Relaxed structures from a DFT study of one Zn atom on free-standing graphene with a six-atom hole (one ring)

They can include metastable forms and reference structures, such as a clean host or a free molecule. Learned potentials proposed many of the starting structures, and made any amorphous part.

A slab (C66Zn), relaxed in r2SCAN+rVV10:
67
Lattice="14.7285 0 0 -7.3642 12.7552 0 0 0 14" pbc="T T F"
C 3.684 0.703 0.032
C 6.147 0.696 0.028
C 8.594 0.697 0.019
C 11.059 0.714 0.012
Zn -0.557 0.963 0.012
C 2.53 1.45 0.028
C 4.92 1.411 0.029
C 7.37 1.404 0.022
C 9.823 1.41 0.013
C 12.26 1.405 0.008
C 0.016 2.839 0.01
C 2.458 2.822 0.022
C 4.915 2.823 0.025
C 7.37 2.826 0.019
C 9.824 2.822 0.01
C 12.267 2.803 0.005
C -1.199 3.533 0.007
C 1.214 3.534 0.016
C 3.693 3.532 0.023
C 6.147 3.533 0.021
C 8.593 3.533 0.013
C 11.049 3.527 0.006
C -1.217 4.949 0.008
C 6.145 4.946 0.019
C 8.595 4.945 0.013
C 11.053 4.949 0.008
C 1.23 4.953 0.015
C 3.688 4.952 0.02
C -2.45 5.657 0.009
C 0.006 5.658 0.012
C 2.461 5.66 0.018
C 4.913 5.657 0.02
C 7.37 5.65 0.016
C 9.828 5.655 0.011
C -2.449 7.071 0.015
C 0.006 7.079 0.016
C 2.462 7.073 0.019
C 4.912 7.07 0.02
C 7.37 7.071 0.019
C 9.829 7.069 0.016
C -3.674 7.776 0.019
C -1.218 7.784 0.018
C 1.23 7.785 0.019
C 3.686 7.779 0.02
C 6.144 7.774 0.02
C 8.596 7.773 0.02
C -3.667 9.196 0.026
C -1.216 9.197 0.024
C 1.229 9.198 0.022
C 3.68 9.199 0.021
C 6.146 9.199 0.022
C 8.594 9.196 0.025
C 7.37 9.817 0.025
C -4.899 9.91 0.029
C -2.447 9.907 0.028
C 0.006 9.905 0.025
C 2.46 9.909 0.022
C 4.911 9.915 0.021
C -4.825 11.28 0.034
C -2.443 11.32 0.032
C 0.007 11.328 0.026
C 2.458 11.322 0.02
C 4.842 11.287 0.019
C -3.677 12.031 0.034
C -1.217 12.036 0.03
C 1.23 12.037 0.022
C 3.69 12.036 0.017

A slab (C66Zn), relaxed in r2SCAN+rVV10:
67
Lattice="14.7285 0 0 -7.3642 12.7552 0 0 0 14" pbc="T T F"
Zn 13.601 0 7.01
C 3.682 0.714 6.965
C 6.142 0.708 6.973
C 8.589 0.709 6.988
C 11.055 0.73 6.999
C 4.916 1.424 6.969
C 7.366 1.416 6.981
C 9.819 1.422 6.992
C 12.263 1.435 6.995
C 2.532 1.463 6.963
C 2.456 2.833 6.97
C 4.91 2.837 6.978
C 7.364 2.839 6.988
C 9.817 2.836 6.991
C 12.26 2.82 6.987
C -0.005 2.918 6.974
C -1.23 3.541 6.98
C 1.218 3.543 6.974
C 3.689 3.546 6.98
C 6.141 3.547 6.99
C 8.586 3.547 6.995
C 11.039 3.542 6.99
C -1.227 4.965 6.983
C 1.223 4.968 6.984
C 3.682 4.966 6.996
C 6.139 4.96 7.006
C 8.587 4.96 7.005
C 11.043 4.963 6.992
C -2.46 5.671 6.989
C -0.002 5.67 6.985
C 2.456 5.673 6.996
C 4.907 5.672 7.01
C 7.362 5.665 7.014
C 9.819 5.67 7.003
C -2.458 7.085 6.991
C -0.002 7.091 6.991
C 2.454 7.086 7.008
C 4.904 7.085 7.025
C 7.362 7.087 7.026
C 9.82 7.084 7.008
C -3.682 7.791 6.998
C -1.226 7.796 6.989
C 1.222 7.797 7.001
C 3.678 7.793 7.022
C 6.137 7.791 7.033
C 8.587 7.789 7.02
C -3.676 9.21 6.994
C -1.223 9.209 6.986
C 1.222 9.21 7.002
C 3.675 9.214 7.026
C 6.134 9.215 7.037
C 8.582 9.213 7.02
C 7.359 9.839 7.031
C -4.909 9.924 7
C -2.454 9.92 6.983
C -0.001 9.917 6.99
C 2.452 9.92 7.013
C 4.895 9.936 7.033
C -4.832 11.294 6.986
C -2.448 11.332 6.974
C 0.001 11.34 6.985
C 2.454 11.334 7.007
C 4.898 11.321 7.025
C -3.682 12.043 6.971
C -1.222 12.048 6.974
C 1.225 12.048 6.992
C 3.69 12.027 7.011
